Relaxed surfaces of SiGa3Fe4Co8 (Pm-3m)

Miller indices refer to the conventional cell with roughly a = 5.7 Å. A slab's termination, or an adsorbate's site, needn't be the most stable one. Unless it was free, the lattice is the bulk crystal's, which may come from another functional.

A (110) slab (24 Co, 12 Fe, 9 Ga and 3 Si atoms, net moment 66.9 μB), relaxed in r2SCAN with the first 16 atoms held:
48
Lattice="5.6496 0 0 0 7.9897 0 0 0 24.1605" pbc="T T F"
Ga 0 0 11.065
Fe 2.825 0 11.065
Co 1.389 2.031 11.065
Co 4.261 2.031 11.065
Si 0 3.995 11.065
Fe 2.825 3.995 11.065
Co 1.389 5.959 11.065
Co 4.261 5.959 11.065
Co 1.389 3.995 13.029
Co 4.261 3.995 13.029
Co 1.389 0 13.096
Co 4.261 0 13.096
Fe 0 1.997 13.062
Ga 2.825 1.997 13.062
Fe 0 5.992 13.062
Ga 2.825 5.992 13.062
Ga 0 3.995 6.949
Si 0 0 7.122
Fe 2.825 0 7.117
Co 1.374 1.95 7.064
Co 4.276 1.95 7.064
Fe 2.825 3.995 7.14
Co 1.374 6.04 7.064
Co 4.276 6.04 7.064
Co 1.404 0 9.052
Co 4.246 0 9.052
Fe 0 1.998 9.061
Ga 2.825 2.002 9.06
Co 1.379 3.995 9.074
Co 4.271 3.995 9.074
Fe 0 5.992 9.061
Ga 2.825 5.987 9.06
Si 0 0 15.048
Fe 2.825 0 15.058
Co 1.396 1.966 15.077
Co 4.254 1.966 15.077
Ga 0 3.995 15.052
Fe 2.825 3.995 15.052
Co 1.396 6.024 15.077
Co 4.254 6.024 15.077
Co 1.381 0 16.971
Co 4.269 0 16.971
Fe 0 2.011 17.013
Co 1.441 3.995 17.035
Co 4.209 3.995 17.035
Fe 0 5.978 17.013
Ga 2.825 1.972 17.181
Ga 2.825 6.018 17.181

A (210) slab (40 Co, 20 Fe, 15 Ga and 5 Si atoms, net moment 113.5 μB), relaxed in r2SCAN with the first 28 atoms held:
80
Lattice="5.6496 0 0 0 12.6329 0 0 0 26.7307" pbc="T T F"
Si 0 5.053 11.46
Fe 2.825 5.053 11.46
Fe 0 11.37 11.46
Ga 2.825 11.37 11.46
Co 1.389 0.621 12.123
Co 4.261 0.621 12.123
Co 1.389 6.916 12.081
Co 4.261 6.916 12.081
Fe 0 2.527 12.723
Ga 2.825 2.527 12.723
Ga 0 8.843 12.723
Fe 2.825 8.843 12.723
Co 1.389 4.432 13.323
Co 4.261 4.432 13.323
Co 1.389 10.77 13.365
Co 4.261 10.77 13.365
Si 0 0 13.986
Fe 2.825 0 13.986
Fe 0 6.316 13.986
Ga 2.825 6.316 13.986
Co 1.389 1.863 14.608
Co 4.261 1.863 14.608
Co 1.389 8.201 14.65
Co 4.261 8.201 14.65
Ga 0 3.79 15.25
Fe 2.825 3.79 15.25
Fe 0 10.106 15.25
Ga 2.825 10.106 15.25
Co 1.233 10.529 7.188
Co 4.416 10.529 7.188
Ga 2.825 12.517 7.473
Ga 0 6.347 7.688
Fe 0 12.592 7.726
Fe 2.825 6.411 7.794
Co 1.435 1.804 8.29
Co 4.215 1.804 8.29
Co 1.363 8.289 8.254
Co 4.287 8.289 8.254
Ga 2.825 3.772 8.792
Fe 0 3.741 8.888
Fe 2.825 10.115 8.956
Si 0 10.095 9.072
Co 1.404 11.977 9.55
Co 4.245 11.977 9.55
Co 1.401 5.66 9.556
Co 4.248 5.66 9.556
Ga 0 1.269 10.202
Fe 2.825 1.255 10.202
Fe 0 7.575 10.195
Ga 2.825 7.591 10.191
Co 1.391 3.206 10.792
Co 4.259 3.206 10.792
Co 1.403 9.472 10.823
Co 4.246 9.472 10.823
Co 1.398 5.722 15.872
Co 4.252 5.722 15.872
Co 1.383 11.997 15.894
Co 4.267 11.997 15.894
Ga 2.825 1.244 16.523
Fe 0 1.261 16.525
Si 0 7.561 16.501
Fe 2.825 7.57 16.532
Co 1.42 3.154 17.14
Co 4.23 3.154 17.14
Co 1.381 9.454 17.18
Co 4.269 9.454 17.18
Fe 0 5.058 17.714
Ga 2.825 5.081 17.773
Fe 2.825 11.407 17.784
Ga 0 11.369 17.919
Co 1.361 0.713 18.44
Co 4.288 0.713 18.44
Co 1.344 6.921 18.393
Co 4.306 6.921 18.393
Si 0 2.594 18.962
Fe 2.825 2.609 18.993
Fe 0 8.809 18.963
Ga 2.825 8.757 19.023
Co 1.266 4.491 19.578
Co 4.384 4.491 19.578

A (211) slab (40 Co, 20 Fe, 15 Ga and 5 Si atoms, net moment 113.2 μB), relaxed in r2SCAN with the first 24 atoms held:
80
Lattice="7.9897 0 0 0 9.7854 0 0 0 25.7106" pbc="T T F"
Co 3.995 8.984 11.644
Fe 0 1.631 11.683
Fe 3.995 1.631 11.683
Co 0 4.118 11.683
Co 3.995 4.064 11.721
Si 0 6.524 11.683
Ga 3.995 6.524 11.683
Co 0 8.929 11.683
Ga 1.997 0 12.836
Ga 5.992 0 12.836
Fe 1.997 4.893 12.836
Fe 5.992 4.893 12.836
Co 1.964 7.325 12.817
Co 6.026 7.325 12.817
Co 2.031 2.46 12.855
Co 5.959 2.46 12.855
Co 0 0.802 14.028
Co 3.995 0.856 13.989
Ga 0 3.262 13.989
Si 3.995 3.262 13.989
Co 0 5.722 13.951
Co 3.995 5.667 13.989
Fe 0 8.154 13.989
Fe 3.995 8.154 13.989
Co 0 0.803 7.105
Si 0 3.155 7.198
Co 0 5.541 7.21
Fe 0 8.055 7.242
Ga 2.087 6.482 8.111
Ga 5.903 6.482 8.111
Co 1.956 4.04 8.204
Co 6.034 4.04 8.204
Co 2.027 8.932 8.247
Co 5.963 8.932 8.247
Fe 1.987 1.609 8.26
Fe 6.003 1.609 8.26
Co 3.995 2.452 9.286
Fe 3.995 4.91 9.349
Co 3.995 7.448 9.295
Si 3.995 0.046 9.363
Co 0 2.416 9.407
Fe 0 4.86 9.429
Co 0 7.278 9.412
Ga 0 9.749 9.391
Co 2.032 0.811 10.499
Co 5.958 0.811 10.499
Ga 2.017 3.275 10.53
Ga 5.973 3.275 10.53
Co 1.975 5.732 10.532
Co 6.015 5.732 10.532
Fe 2.005 8.148 10.526
Fe 5.984 8.148 10.526
Fe 2.007 1.637 15.142
Fe 5.982 1.637 15.142
Co 2.048 4.052 15.13
Co 5.942 4.052 15.13
Ga 2.011 6.512 15.14
Ga 5.979 6.512 15.14
Co 1.984 8.98 15.175
Co 6.005 8.98 15.175
Si 0 0.036 16.244
Fe 0 4.924 16.213
Co 3.995 2.42 16.277
Co 0 2.462 16.291
Fe 3.995 4.882 16.339
Co 0 7.404 16.277
Co 3.995 7.291 16.377
Ga 3.995 9.753 16.415
Co 1.905 0.856 17.399
Co 6.084 0.856 17.399
Fe 1.971 8.159 17.408
Fe 6.019 8.159 17.408
Ga 2.101 3.287 17.55
Ga 5.889 3.287 17.55
Co 1.946 5.728 17.462
Co 6.043 5.728 17.462
Co 0 4.241 18.416
Fe 0 1.767 18.474
Co 0 9.079 18.462
Ga 0 6.679 18.675

A (211) slab (40 Co, 20 Fe, 15 Ga and 5 Si atoms, net moment 111.6 μB), relaxed in r2SCAN with the first 32 atoms held:
80
Lattice="7.9897 0 0 0 9.7854 0 0 0 24.5767" pbc="T T F"
Ga 0 0 10.549
Si 3.995 0 10.549
Co 3.995 2.406 10.549
Co 0 2.46 10.51
Fe 0 4.893 10.549
Fe 3.995 4.893 10.549
Co 3.995 7.38 10.549
Co 0 7.325 10.587
Co 2.031 0.802 11.683
Co 5.959 0.802 11.683
Ga 1.997 3.262 11.702
Ga 5.992 3.262 11.702
Co 1.964 5.722 11.721
Co 6.026 5.722 11.721
Fe 1.997 8.154 11.702
Fe 5.992 8.154 11.702
Co 3.995 8.984 12.817
Fe 0 1.631 12.855
Fe 3.995 1.631 12.855
Co 0 4.118 12.855
Co 3.995 4.064 12.894
Si 0 6.524 12.855
Ga 3.995 6.524 12.855
Co 0 8.929 12.855
Ga 1.997 0 14.009
Ga 5.992 0 14.009
Co 2.031 2.46 14.028
Co 5.959 2.46 14.028
Fe 1.997 4.893 14.009
Fe 5.992 4.893 14.009
Co 1.964 7.325 13.989
Co 6.026 7.325 13.989
Ga 1.991 9.679 7.067
Ga 5.999 9.679 7.067
Co 1.894 2.319 7.234
Co 6.096 2.319 7.234
Fe 1.966 4.814 7.188
Fe 6.024 4.814 7.188
Co 1.972 7.26 7.165
Co 6.018 7.26 7.165
Ga 3.995 3.284 8.075
Co 3.995 0.849 8.231
Co 0 0.913 8.193
Si 0 3.307 8.217
Co 0 5.706 8.183
Co 3.995 5.737 8.163
Fe 0 8.182 8.233
Fe 3.995 8.166 8.187
Fe 2.008 1.603 9.431
Fe 5.982 1.603 9.431
Co 1.985 4.054 9.37
Co 6.005 4.054 9.37
Ga 2.002 6.519 9.431
Ga 5.988 6.519 9.431
Co 2.042 8.977 9.429
Co 5.948 8.977 9.429
Co 0 0.82 15.135
Co 3.995 0.866 15.147
Ga 0 3.265 15.135
Si 3.995 3.267 15.102
Co 0 5.734 15.145
Fe 0 8.17 15.131
Fe 3.995 8.182 15.11
Co 3.995 5.686 15.181
Fe 1.99 1.596 16.356
Fe 6 1.596 16.356
Co 2.033 4.017 16.357
Co 5.957 4.017 16.357
Co 1.994 8.93 16.381
Co 5.996 8.93 16.381
Ga 1.989 6.48 16.46
Ga 6.001 6.48 16.46
Si 0 0.095 17.328
Co 3.995 2.578 17.282
Fe 0 4.935 17.339
Co 3.995 7.538 17.327
Co 0 2.448 17.404
Fe 3.995 4.984 17.376
Co 0 7.542 17.366
Ga 3.995 0.165 17.503

A (210) slab (40 Co, 20 Fe, 15 Ga and 5 Si atoms, net moment 114.1 μB), relaxed in r2SCAN with the first 32 atoms held:
80
Lattice="5.6496 0 0 0 12.6329 0 0 0 27.3729" pbc="T T F"
Co 1.389 5.674 11.523
Co 4.261 5.674 11.523
Co 1.389 11.97 11.481
Co 4.261 11.97 11.481
Ga 0 1.263 12.123
Fe 2.825 1.263 12.123
Fe 0 7.58 12.123
Ga 2.825 7.58 12.123
Co 1.389 9.485 12.723
Co 4.261 9.485 12.723
Co 1.389 3.19 12.765
Co 4.261 3.19 12.765
Si 0 5.053 13.386
Fe 2.825 5.053 13.386
Fe 0 11.37 13.386
Ga 2.825 11.37 13.386
Co 1.389 0.621 14.05
Co 4.261 0.621 14.05
Co 1.389 6.916 14.008
Co 4.261 6.916 14.008
Fe 0 2.527 14.65
Ga 2.825 2.527 14.65
Ga 0 8.843 14.65
Fe 2.825 8.843 14.65
Co 1.389 4.432 15.25
Co 4.261 4.432 15.25
Co 1.389 10.77 15.292
Co 4.261 10.77 15.292
Si 0 0 15.913
Fe 2.825 0 15.913
Fe 0 6.316 15.913
Ga 2.825 6.316 15.913
Ga 0 11.441 7.056
Fe 2.825 11.447 7.201
Co 1.386 0.668 7.731
Co 4.264 0.668 7.731
Ga 2.825 8.827 8.343
Si 0 2.496 8.38
Fe 2.825 2.519 8.376
Fe 0 8.878 8.397
Co 1.368 4.362 8.957
Co 4.281 4.362 8.957
Co 1.381 10.709 8.965
Co 4.269 10.709 8.965
Ga 0 6.318 9.485
Fe 0 0.016 9.614
Fe 2.825 6.285 9.597
Ga 2.825 12.631 9.621
Co 1.406 1.899 10.216
Co 4.243 1.899 10.216
Co 1.376 8.231 10.201
Co 4.274 8.231 10.201
Fe 0 3.79 10.862
Ga 2.825 3.801 10.858
Si 0 10.117 10.892
Fe 2.825 10.102 10.874
Co 1.411 8.219 16.545
Co 4.239 8.219 16.545
Co 1.396 1.857 16.56
Co 4.253 1.857 16.56
Ga 0 3.79 17.167
Fe 2.825 3.79 17.166
Fe 0 10.147 17.173
Ga 2.825 10.141 17.243
Co 1.411 5.703 17.83
Co 4.239 5.703 17.83
Co 1.343 12.018 17.782
Co 4.306 12.018 17.782
Si 0 7.535 18.272
Fe 0 1.328 18.413
Fe 2.825 7.592 18.398
Ga 2.825 1.224 18.547
Co 1.44 3.22 19.077
Co 4.21 3.22 19.077
Co 1.224 9.344 19.077
Co 4.426 9.344 19.077
Fe 0 5.067 19.653
Ga 2.825 5.119 19.885
Co 1.289 7.165 20.176
Co 4.361 7.165 20.176

A (100) slab (16 Co, 8 Fe, 6 Ga and 2 Si atoms, net moment 47.6 μB), relaxed in r2SCAN with the first 16 atoms held:
32
Lattice="5.6496 0 0 0 5.6496 0 0 0 24.0032" pbc="T T F"
Co 1.389 1.389 9.848
Co 4.261 1.389 9.848
Co 1.389 4.261 9.848
Co 4.261 4.261 9.848
Fe 0 0 11.284
Ga 2.825 0 11.284
Ga 0 2.825 11.284
Fe 2.825 2.825 11.284
Co 1.389 1.389 12.72
Co 4.261 1.389 12.72
Co 1.389 4.261 12.72
Co 4.261 4.261 12.72
Si 0 0 14.108
Fe 2.825 0 14.108
Fe 0 2.825 14.108
Ga 2.825 2.825 14.108
Co 1.243 1.243 7.051
Co 4.406 1.243 7.051
Co 1.243 4.406 7.051
Co 4.406 4.406 7.051
Ga 2.825 2.825 8.333
Fe 2.825 0 8.439
Fe 0 2.825 8.439
Si 0 0 8.591
Co 1.389 1.389 15.556
Co 4.261 1.389 15.556
Co 1.389 4.261 15.556
Co 4.261 4.261 15.556
Fe 0 0 16.896
Fe 2.825 2.825 16.85
Ga 2.825 0 16.989
Ga 0 2.825 16.989

A (111) slab (32 Co, 16 Fe, 12 Ga and 4 Si atoms, net moment 89.5 μB), relaxed in r2SCAN with the first 24 atoms held:
64
Lattice="7.9897 0 0 3.9949 6.9193 0 0 0 27.9618" pbc="T T F"
Si 0 0 11.963
Ga 3.995 0 11.963
Ga 1.997 3.46 11.963
Ga 5.992 3.46 11.963
Co 1.964 1.134 12.765
Co 6.026 1.134 12.765
Co 7.99 4.613 12.819
Co 3.995 4.651 12.765
Fe 3.995 2.306 13.594
Fe 7.99 2.306 13.594
Fe 5.992 5.766 13.594
Fe 9.987 5.766 13.594
Co 0 0 14.368
Co 6.026 3.479 14.423
Co 9.954 3.479 14.423
Co 7.99 6.881 14.423
Ga 1.997 1.153 15.224
Ga 5.992 1.153 15.224
Ga 3.995 4.613 15.224
Si 7.99 4.613 15.224
Co 7.99 2.345 16.026
Co 6.026 5.747 16.026
Co 9.954 5.747 16.026
Co 3.995 2.306 16.081
Fe 0 0 7.3
Co 2.02 1.166 8.071
Co 5.97 1.166 8.071
Co 3.995 4.587 8.071
Ga 7.99 2.443 8.6
Ga 6.11 5.698 8.6
Ga 9.869 5.698 8.6
Si 3.995 2.306 8.761
Co 3.995 0.069 9.441
Co 2.058 3.425 9.441
Co 5.932 3.425 9.441
Co 0 0 9.571
Fe 7.99 4.613 10.229
Fe 1.991 1.15 10.388
Fe 5.998 1.15 10.388
Fe 3.995 4.62 10.388
Co 3.995 2.306 11.139
Co 7.99 2.284 11.14
Co 5.973 5.777 11.14
Co 10.006 5.777 11.14
Fe 0 0 16.81
Fe 6.004 3.467 16.852
Fe 9.975 3.467 16.852
Fe 7.99 6.905 16.852
Co 2.01 1.16 17.675
Co 5.98 1.16 17.675
Co 3.995 4.599 17.675
Co 7.99 4.613 17.653
Si 3.995 2.306 18.418
Ga 7.99 2.356 18.584
Ga 6.035 5.741 18.584
Ga 9.944 5.741 18.584
Co 0 0 19.214
Co 3.995 0.115 19.267
Co 2.097 3.402 19.267
Co 5.893 3.402 19.267
Fe 1.98 1.143 19.98
Fe 6.01 1.143 19.98
Fe 3.995 4.634 19.98
Co 3.995 2.306 20.801

A (211) slab (40 Co, 20 Fe, 15 Ga and 5 Si atoms, net moment 114 μB), relaxed in r2SCAN:
80
Lattice="7.9897 0 0 0 9.7854 0 0 0 25.6722" pbc="T T F"
Ga 1.983 3.207 7.169
Co 5.912 5.281 7.249
Co 2.148 5.649 7.177
Fe 1.985 8.111 7.234
Ga 7.988 6.465 8.065
Co 4.008 4.129 8.211
Fe 0.043 1.592 8.268
Fe 3.947 1.625 8.29
Co 7.949 4.053 8.263
Si 4.01 6.48 8.284
Co 3.993 8.824 8.255
Co 0.008 8.869 8.3
Co 5.981 7.331 9.242
Ga 2.009 0.021 9.268
Ga 5.983 0.031 9.259
Co 6.033 2.488 9.29
Co 1.957 2.452 9.427
Fe 1.984 4.89 9.396
Co 2 7.315 9.381
Fe 5.996 4.875 9.48
Co 3.992 0.802 10.527
Co 7.987 0.858 10.494
Ga 4.009 3.273 10.531
Si 7.977 3.29 10.53
Co 0.013 5.683 10.525
Co 3.982 5.716 10.53
Fe 4.008 8.144 10.533
Fe 7.98 8.147 10.554
Ga 5.997 6.556 11.641
Fe 1.998 1.618 11.701
Fe 5.993 1.631 11.658
Co 1.962 4.06 11.663
Co 6.022 4.063 11.706
Ga 1.994 6.53 11.708
Co 2.036 8.991 11.673
Co 5.956 9.006 11.685
Ga 0.003 0 12.836
Si 3.993 0 12.836
Co 4.005 2.4 12.828
Co 7.979 2.458 12.777
Fe 0.002 4.893 12.836
Fe 3.99 4.893 12.836
Co 4.005 7.385 12.844
Co 7.979 7.327 12.895
Co 2.036 0.794 13.999
Co 5.956 0.779 13.987
Ga 5.997 3.23 14.031
Ga 1.994 3.255 13.964
Co 1.962 5.725 14.009
Co 6.022 5.723 13.967
Fe 1.998 8.168 13.971
Fe 5.993 8.155 14.014
Fe 4.008 1.641 15.139
Fe 7.98 1.638 15.118
Co 0.013 4.102 15.147
Co 3.982 4.069 15.142
Ga 4.009 6.513 15.141
Si 7.977 6.495 15.142
Co 3.992 8.984 15.145
Co 7.987 8.928 15.179
Fe 5.996 4.911 16.192
Co 1.957 7.333 16.245
Co 2 2.47 16.291
Fe 1.984 4.895 16.277
Co 5.981 2.455 16.43
Co 6.033 7.298 16.382
Ga 2.009 9.764 16.405
Ga 5.983 9.754 16.413
Co 0.008 0.917 17.372
Co 3.993 0.961 17.417
Si 4.01 3.305 17.388
Co 7.949 5.732 17.409
Fe 0.043 8.193 17.404
Fe 3.947 8.161 17.382
Co 4.008 5.656 17.461
Ga 7.988 3.32 17.607
Fe 1.985 1.674 18.438
Co 5.912 4.505 18.423
Co 2.148 4.137 18.495
Ga 1.983 6.578 18.503
